Relaxed surfaces of CdMg4S5 (C2/m)

Miller indices refer to the conventional cell with roughly a = 12.3 Å, b = 3.7 Å, c = 9.1 Å, beta = 119.5°. A slab's termination, or an adsorbate's site, needn't be the most stable one. Unless it was free, the lattice is the bulk crystal's, which may come from another functional.

A (101) slab (4 Cd, 16 Mg and 20 S atoms), relaxed in r2SCAN+rVV10:
40
Lattice="3.7063 0 0 0 18.5483 0 0 0 22.3464" pbc="T T F"
S 0 14.816 7.097
S 0 3.805 7.175
S 0 7.447 7.206
S 0 11.121 7.19
S 0 18.487 7.156
Cd 1.853 1.873 7.281
Mg 1.853 5.631 7.401
Mg 1.853 9.282 7.383
Mg 1.853 12.949 7.384
Mg 1.853 16.666 7.373
Mg 0 0.059 9.785
Mg 0 3.73 9.791
Mg 0 7.412 9.819
Mg 0 11.094 9.806
Cd 0 14.845 9.759
S 1.853 1.884 9.926
S 1.853 5.576 9.903
S 1.853 9.261 9.878
S 1.853 12.9 9.894
S 1.853 16.794 9.888
S 0 0.009 12.443
S 0 3.7 12.42
S 0 7.338 12.459
S 0 11.233 12.453
Mg 1.853 13.039 12.54
S 0 14.871 12.468
Mg 1.853 16.72 12.527
Mg 1.853 1.854 12.555
Mg 1.853 5.525 12.561
Cd 1.853 9.288 12.587
Mg 0 18.502 14.945
Mg 0 7.466 14.974
Mg 0 11.183 14.962
Mg 0 14.85 14.964
Cd 0 3.711 15.065
S 1.853 16.685 15.14
S 1.853 1.779 15.172
S 1.853 5.646 15.19
S 1.853 9.316 15.25
S 1.853 13.012 15.157

A (31-2) slab (4 Cd, 16 Mg and 20 S atoms), relaxed in r2SCAN+rVV10:
40
Lattice="8.2903 0 0 0.0013 8.2967 0 0 0 22.3678" pbc="T T F"
S 3.276 6.624 7.075
S 0.063 0.027 7.192
S 4.962 1.699 7.204
S 1.656 3.328 7.213
S 6.633 4.929 7.189
Cd 5.819 7.471 7.291
Mg 2.511 0.861 7.399
Mg 7.481 2.472 7.413
Mg 4.125 4.161 7.395
Mg 0.804 5.795 7.371
Mg 0.023 0.014 9.812
Mg 4.994 1.645 9.821
Mg 1.645 3.343 9.815
Mg 6.612 4.973 9.804
Cd 3.323 6.643 9.759
S 2.479 0.882 9.913
S 7.465 2.491 9.912
S 4.156 4.102 9.906
S 0.776 5.798 9.867
S 5.866 7.493 9.946
S 6.58 4.963 12.422
S 8.289 0.058 12.461
S 4.98 1.668 12.456
Mg 7.451 2.515 12.546
S 1.675 3.277 12.455
S 3.38 6.658 12.501
Mg 2.51 0.817 12.553
Mg 4.131 4.146 12.555
Cd 0.833 5.814 12.609
Mg 5.834 7.483 12.563
Mg 4.964 1.688 14.954
Mg 1.644 3.299 14.969
Mg 3.352 6.661 14.997
Mg 0.031 8.295 14.972
Cd 6.627 4.985 15.077
S 2.498 0.831 15.155
S 7.482 2.461 15.164
S 4.092 4.133 15.175
S 5.813 7.527 15.179
S 0.88 5.832 15.292

A (201) slab (6 Cd, 24 Mg and 30 S atoms), relaxed in r2SCAN+rVV10 with the first 22 atoms held:
60
Lattice="7.4126 0 0 1.8532 13.2483 0 0 0 25.3983" pbc="T T F"
S 3.706 5.286 10.863
S 7.413 5.286 10.863
Cd 1.853 3.383 11.245
Cd 5.559 3.383 11.245
S 3.706 1.48 11.627
S 7.413 1.48 11.627
Mg 3.706 12.955 11.98
Mg 7.413 12.955 11.98
S 1.853 11.15 12.303
S 5.559 11.15 12.303
Mg 3.706 9.344 12.737
Mg 7.413 9.344 12.737
S 1.853 7.541 13.081
S 5.559 7.541 13.081
Mg 3.706 5.738 13.426
Mg 7.413 5.738 13.426
S 1.853 3.931 13.86
S 5.559 3.931 13.86
Mg 3.706 2.127 14.182
Mg 7.413 2.127 14.182
S 1.853 0.353 14.536
S 5.559 0.353 14.536
S 1.853 9.829 6.992
Cd 3.536 8.115 7.574
Cd 7.584 8.115 7.569
S 5.562 6.607 7.788
S 1.854 6.121 7.934
Mg 3.666 4.518 8.482
Mg 7.448 4.522 8.479
S 1.847 2.694 8.593
S 5.559 2.854 8.551
Mg 3.693 0.996 9.17
Mg 7.427 0.981 9.179
Mg 1.855 10.669 9.4
S 3.725 12.452 9.37
S 7.397 12.503 9.35
Mg 5.56 10.766 9.9
S 7.389 8.908 10.15
S 3.729 8.893 10.154
Mg 5.559 7.107 10.398
Mg 1.855 7.079 10.534
Cd 1.851 11.673 14.882
Cd 5.559 11.685 15.05
S 3.741 9.745 15.354
S 7.378 9.759 15.35
Mg 5.557 7.874 15.515
S 3.721 6.182 16.072
S 7.398 6.223 16.055
Mg 1.853 8.004 16.166
Mg 5.574 4.441 16.305
Mg 1.84 4.45 16.287
S 3.706 2.611 16.822
S 7.418 2.719 16.788
Mg 1.846 0.926 16.961
Mg 5.571 0.929 16.958
S 1.853 12.559 17.534
Mg 3.456 10.668 17.696
Mg 7.662 10.669 17.694
S 5.558 12.113 17.703
S 1.853 9.03 18.42
